Relaxed crystal structures

K2TiCl6 (Fm-3m), relaxed in r2SCAN+U+rVV10:
{"group": "Fm-3m", "cell": {"a": 9.696}, "sites": [["Ti", "4a", 0, 0, 0], ["K", "8c", 0.25, 0.25, 0.25], ["Cl", "24e", 0.2419, 0, 0]]}

K2TiCl6 (P21/c), no spin, relaxed in r2SCAN+U+rVV10:
{"group": "P2_1/n", "cell": {"a": 6.849, "b": 6.836, "c": 9.787, "beta": 90.17}, "sites": [["Ti", "2a", 0, 0, 0], ["K", "4e", 0.5046, 0.9805, 0.2492], ["Cl", "4e", 0.0317, -0.0012, 0.2393], ["Cl", "4e", 0.7343, 0.2156, 0.0171], ["Cl", "4e", 0.2144, 0.2671, 0.9862]]}

Na2TiCl6 (P-3m1), relaxed in r2SCAN+U+rVV10:
{"group": "P-3m1", "cell": {"a": 11.29, "c": 5.823}, "sites": [["Ti", "1a", 0, 0, 0], ["Ti", "2d", "1/3", "2/3", 0.5007], ["Na", "6g", 0.3384, 0, 0], ["Cl", "6i", 0.0982, -0.0982, 0.7645], ["Cl", "6i", 0.2337, -0.2337, 0.2751], ["Cl", "6i", 0.4327, -0.4327, 0.7313]]}

KNaTiCl6 (P21), relaxed in r2SCAN+U+rVV10:
{"group": "P2_1", "cell": {"a": 6.59, "b": 6.993, "c": 9.65, "beta": 90.15}, "sites": [["Ti", "2a", 0.736, 0, 0.7356], ["K", "2a", 0.2747, 0.9335, 1.0059], ["Na", "2a", 0.2221, 0.0897, 0.5071], ["Cl", "2a", 0.8162, 0.0041, 0.9751], ["Cl", "2a", 0.643, 0.9803, 0.503], ["Cl", "2a", 0.4481, 0.1878, 0.7797], ["Cl", "2a", 0.0328, 0.8215, 0.6885], ["Cl", "2a", 0.9207, 0.2854, 0.6955], ["Cl", "2a", 0.5559, 0.7169, 0.7763]]}

CaTiCl6 (P321), relaxed in r2SCAN+U+rVV10:
{"group": "P321", "cell": {"a": 10.882, "c": 5.937}, "sites": [["Ti", "1a", 0, 0, 0], ["Ti", "2d", "1/3", "2/3", 0.5035], ["Ca", "3e", 0.3494, 0, 0], ["Cl", "6g", 0.1029, -0.1002, 0.7687], ["Cl", "6g", 0.2297, -0.2314, 0.2808], ["Cl", "6g", 0.4181, -0.4524, 0.7315]]}

NaTi2Cl9 (P63/m), relaxed in r2SCAN+U+rVV10:
{"group": "P6_3/m", "cell": {"a": 6.273, "c": 17.47}, "sites": [["Na", "2b", 0, 0, 0], ["Ti", "4f", "1/3", "2/3", 0.1553], ["Cl", "6h", 0.3218, 0.3697, 0.25], ["Cl", "12i", 0.3537, 0.9885, 0.0915]]}

NaTi2BrCl8 (P21/m), relaxed in r2SCAN+U+rVV10:
{"group": "P2_1/m", "cell": {"a": 6.268, "b": 17.55, "c": 6.291, "beta": 119.18}, "sites": [["Na", "2a", 0, 0, 0], ["Ti", "4f", 0.6706, 0.1542, 0.3416], ["Br", "2e", 0.9817, 0.25, 0.6621], ["Cl", "2e", 0.3819, 0.25, 0.34], ["Cl", "2e", 0.6888, 0.25, 0.0638], ["Cl", "4f", 0.9876, 0.0897, 0.3543], ["Cl", "4f", 0.3693, 0.0924, 0.021], ["Cl", "4f", 0.6446, 0.0897, 0.6377]]}

NaTi2BrCl8 (P21), relaxed in r2SCAN+U+rVV10:
{"group": "P2_1", "cell": {"a": 6.363, "b": 17.605, "c": 6.312, "beta": 120.29}, "sites": [["Na", "2a", -0.0039, 0, -0.0196], ["Ti", "2a", 0.6602, 0.1611, 0.343], ["Ti", "2a", 0.664, 0.3491, 0.3417], ["Br", "2a", -0.0009, 0.0942, 0.3644], ["Cl", "2a", 0.3622, 0.0968, 0.0254], ["Cl", "2a", 0.6469, 0.0983, 0.6472], ["Cl", "2a", 0.3685, 0.2562, 0.33], ["Cl", "2a", 0.9439, 0.2554, 0.6399], ["Cl", "2a", 0.6701, 0.2547, 0.057], ["Cl", "2a", 0.9866, 0.4097, 0.3634], ["Cl", "2a", 0.369, 0.4138, 0.0208], ["Cl", "2a", 0.6456, 0.4142, 0.6398]]}

NaTi2Br3Cl6 (P63/m), no spin, relaxed in r2SCAN+U+rVV10:
{"group": "P6_3/m", "cell": {"a": 6.372, "c": 17.706}, "sites": [["Na", "2b", 0, 0, 0], ["Ti", "4f", "1/3", "2/3", 0.1517], ["Br", "6h", 0.3274, 0.3559, 0.25], ["Cl", "12i", 0.3506, 0.9832, 0.0887]]}

NaTi2BrCl8 (C2/c), relaxed in r2SCAN+U+rVV10:
{"group": "C2/c", "cell": {"a": 10.829, "b": 6.358, "c": 18.951, "beta": 111.95}, "sites": [["Na", "4a", 0, 0, 0], ["Ti", "8f", 0.4371, -0.0054, 0.1543], ["Br", "4e", 0.5, 0.6787, 0.25], ["Cl", "8f", 0.6456, 0.1321, 0.2498], ["Cl", "8f", 0.3876, 0.3057, 0.0926], ["Cl", "8f", 0.2422, 0.832, 0.0901], ["Cl", "8f", 0.5553, 0.8573, 0.0897]]}
